Relaxed structures from a DFT study of MoCl adsorbed on Si-terminated hexagonal MoSi2(10-11)

They can include metastable forms and reference structures, such as a clean host or a free molecule. Learned potentials proposed many of the starting structures, and made any amorphous part.

A slab (ClMo19Si42), relaxed in rev-vdW-DF2 with the first 27 atoms held:
62
Lattice="10.3614 0 0 -1.1248 10.3002 0 0 0 22.5" pbc="T T F"
Si 4.466 0.665 6
Si 9.451 2.389 6.018
Si 7.545 4.098 6
Si 2.169 5.822 6.018
Si 0.262 7.532 6
Si 5.248 9.255 6.018
Si 1.502 1.751 6.596
Si 4.58 5.184 6.596
Si 7.659 8.617 6.596
Si 7.383 1.099 7.139
Mo 5.476 2.832 7.148
Si 0.1 4.532 7.139
Mo 8.555 6.265 7.148
Si 3.179 7.965 7.139
Mo 1.273 9.699 7.148
Mo 9.818 0.487 7.717
Mo 2.536 3.92 7.717
Mo 5.614 7.354 7.717
Si 3.408 1.566 8.296
Mo 8.417 3.292 8.287
Si 6.487 4.999 8.296
Mo 1.134 6.726 8.287
Si -0.796 8.433 8.296
Mo 4.213 10.159 8.287
Si 0.491 2.657 8.839
Si 3.57 6.09 8.839
Si 6.649 9.524 8.839
Si 1.387 0.377 9.372
Si 6.342 2.098 9.426
Si 4.471 3.81 9.375
Si 9.45 5.535 9.409
Si 7.552 7.239 9.371
Si 2.162 8.973 9.436
Si 8.751 1.483 10.101
Si 1.497 4.904 10.069
Si 4.575 8.361 10.116
Mo 2.359 2.558 10.459
Mo 5.423 6.002 10.484
Mo 8.479 9.425 10.498
Si 4.273 0.821 10.613
Si 7.358 4.269 10.591
Si 0.09 7.701 10.572
Mo 9.792 3.623 11.157
Mo 2.521 7.023 11.174
Mo 6.686 0.181 11.275
Mo 5.257 3.077 11.631
Mo 8.388 6.432 11.579
Mo 1.031 9.943 11.609
Si 3.403 4.718 11.827
Si 0.257 1.262 11.853
Si 6.6 8.074 11.894
Si 0.416 5.818 12.215
Si 7.673 2.443 12.253
Si 3.329 9.234 12.354
Si 3.221 1.754 12.822
Si 1.44 3.392 12.802
Si 6.307 5.216 12.825
Si -0.906 8.529 12.791
Si 4.582 7.029 12.875
Si 7.674 10.249 12.925
Mo 5.384 9.351 13.63
Cl 5.136 10.034 15.795

A slab (ClMo19Si42), relaxed in rev-vdW-DF2 with the first 27 atoms held:
62
Lattice="10.3614 0 0 -1.1248 10.3002 0 0 0 22.5" pbc="T T F"
Si 4.466 0.665 6
Si 9.451 2.389 6.018
Si 7.545 4.098 6
Si 2.169 5.822 6.018
Si 0.262 7.532 6
Si 5.248 9.255 6.018
Si 1.502 1.751 6.596
Si 4.58 5.184 6.596
Si 7.659 8.617 6.596
Si 7.383 1.099 7.139
Mo 5.476 2.832 7.148
Si 0.1 4.532 7.139
Mo 8.555 6.265 7.148
Si 3.179 7.965 7.139
Mo 1.273 9.699 7.148
Mo 9.818 0.487 7.717
Mo 2.536 3.92 7.717
Mo 5.614 7.354 7.717
Si 3.408 1.566 8.296
Mo 8.417 3.292 8.287
Si 6.487 4.999 8.296
Mo 1.134 6.726 8.287
Si -0.796 8.433 8.296
Mo 4.213 10.159 8.287
Si 0.491 2.657 8.839
Si 3.57 6.09 8.839
Si 6.649 9.524 8.839
Si 1.392 0.381 9.378
Si 6.389 2.091 9.409
Si 4.479 3.789 9.379
Si 9.425 5.53 9.423
Si 7.542 7.239 9.371
Si 2.163 8.961 9.398
Si 8.786 1.479 10.082
Si 1.45 4.908 10.079
Si 4.572 8.342 10.07
Mo 2.398 2.571 10.549
Mo 5.416 5.969 10.483
Mo 8.495 9.419 10.483
Si 4.287 0.806 10.551
Si 7.366 4.253 10.602
Si 0.042 7.671 10.556
Mo 6.707 0.191 11.169
Mo 9.807 3.618 11.198
Mo 2.482 7.106 11.152
Si 3.386 4.832 11.646
Mo 8.327 6.472 11.606
Mo 1.036 9.847 11.595
Mo 5.279 3.028 11.664
Si 0.261 1.213 11.854
Si 6.471 8.134 11.856
Si 7.675 2.392 12.247
Si 3.491 9.266 12.224
Si 0.349 5.912 12.279
Si 4.558 6.88 12.848
Si 9.339 8.568 12.817
Si 8.769 0.013 12.874
Si 3.056 1.342 12.897
Si 1.286 3.533 12.888
Si 6.306 5.187 12.85
Mo 3.567 3.482 13.644
Cl 4.244 3.831 15.784

A slab (ClMo19Si42), relaxed in rev-vdW-DF2 with the first 27 atoms held:
62
Lattice="10.3614 0 0 -1.1248 10.3002 0 0 0 22.5" pbc="T T F"
Si 4.466 0.665 6
Si 9.451 2.389 6.018
Si 7.545 4.098 6
Si 2.169 5.822 6.018
Si 0.262 7.532 6
Si 5.248 9.255 6.018
Si 1.502 1.751 6.596
Si 4.58 5.184 6.596
Si 7.659 8.617 6.596
Si 7.383 1.099 7.139
Mo 5.476 2.832 7.148
Si 0.1 4.532 7.139
Mo 8.555 6.265 7.148
Si 3.179 7.965 7.139
Mo 1.273 9.699 7.148
Mo 9.818 0.487 7.717
Mo 2.536 3.92 7.717
Mo 5.614 7.354 7.717
Si 3.408 1.566 8.296
Mo 8.417 3.292 8.287
Si 6.487 4.999 8.296
Mo 1.134 6.726 8.287
Si -0.796 8.433 8.296
Mo 4.213 10.159 8.287
Si 0.491 2.657 8.839
Si 3.57 6.09 8.839
Si 6.649 9.524 8.839
Si 1.39 0.367 9.365
Si 6.361 2.106 9.423
Si 4.466 3.807 9.381
Si 9.453 5.532 9.429
Si 7.551 7.237 9.382
Si 2.157 8.963 9.414
Si 8.758 1.462 10.06
Si 1.499 4.903 10.099
Si 4.558 8.351 10.073
Mo 2.345 2.546 10.494
Mo 5.421 5.999 10.494
Mo 8.507 9.417 10.474
Si 4.282 0.818 10.572
Si 7.348 4.284 10.568
Si 0.042 7.666 10.576
Mo 9.773 3.604 11.114
Mo 6.716 0.189 11.171
Mo 2.509 7.088 11.2
Mo 5.26 3.046 11.611
Mo 8.368 6.49 11.648
Mo 1.077 9.853 11.623
Si 0.338 1.292 11.814
Si 6.448 8.13 11.815
Si 3.375 4.696 11.887
Si 7.645 2.462 12.221
Si 3.537 9.308 12.279
Si 0.262 5.442 12.457
Si 8.764 0.188 12.816
Si 3.272 1.67 12.825
Si 6.29 5.17 12.83
Si 1.538 3.376 12.919
Si 4.54 6.881 12.87
Si 8.981 8.603 12.895
Mo 0.877 7.644 13.173
Cl 1.795 7.779 15.236
